Relaxed crystal structures

Cr2TaO6 (P42/mnm), relaxed in r2SCAN+U:
{"group": "P4_2/mnm", "cell": {"a": 4.57, "c": 8.943}, "sites": [["Cr", "4e", 0, 0, 0.3337], ["Ta", "2a", 0, 0, 0], ["O", "4f", 0.308, 0.308, 0], ["O", "8j", 0.3004, 0.3004, 0.3331]]}

CrV2O4(O2) (Pc), relaxed in r2SCAN+U:
{"group": "Pn", "cell": {"a": 5.297, "b": 2.99, "c": 10.758, "beta": 99.4}, "sites": [["Cr", "2a", 0, -0.4269, 0], ["V", "2a", -0.0171, -0.1425, 0.4288], ["V", "2a", 1.0809, 0.8721, 0.7043], ["O", "2a", 0.3976, 0.5911, 0.0606], ["O", "2a", 0.7985, 1.0829, 0.0618], ["O", "2a", 0.1967, 0.3643, 0.3674], ["O", "2a", 0.6111, 0.9583, 0.4031], ["O", "2a", 0.2829, 0.3922, 0.754], ["O", "2a", 0.7666, 0.6166, 0.7432]]}

Sr2FeCrO6 (I4mm), relaxed in r2SCAN+U:
{"group": "I4mm", "cell": {"a": 5.422, "c": 7.911}, "sites": [["Sr", "4b", 0, 0.5, 0.255], ["Fe", "2a", 0, 0, 0.0093], ["Cr", "2a", 0, 0, 0.5139], ["O", "8c", 0.258, 0.258, -0.0164], ["O", "2a", 0, 0, 0.2406], ["O", "2a", 0, 0, 0.7307]]}

LiCr3O6 (R3), relaxed in r2SCAN+U:
{"group": "R3", "cell": {"a": 4.912, "c": 13.428}, "sites": [["Li", "3a", 0, 0, 0.135], ["Cr", "3a", 0, 0, 0.3516], ["Cr", "3a", 0, 0, 0.6586], ["Cr", "3a", 0, 0, 0.8577], ["O", "9b", 0.3248, 0.0056, 0.2654], ["O", "9b", 0.7176, 0.0263, 0.7579]]}

Cr2TaO6 (P21), relaxed in r2SCAN+U:
{"group": "P2_1", "cell": {"a": 5.471, "b": 4.571, "c": 7.498, "beta": 94.35}, "sites": [["Ta", "2a", 0.0909, 0, 0.8238], ["Cr", "2a", 0.4166, -0.005, 0.1708], ["Cr", "2a", 0.7384, 0.0045, 0.5046], ["O", "2a", 0.8834, 0.3048, 0.9353], ["O", "2a", 0.2913, 0.6927, 0.7275], ["O", "2a", 0.2146, 0.3013, 0.2642], ["O", "2a", 0.6144, 0.6954, 0.063], ["O", "2a", 0.5477, 0.3046, 0.603], ["O", "2a", 0.9513, 0.703, 0.403]]}
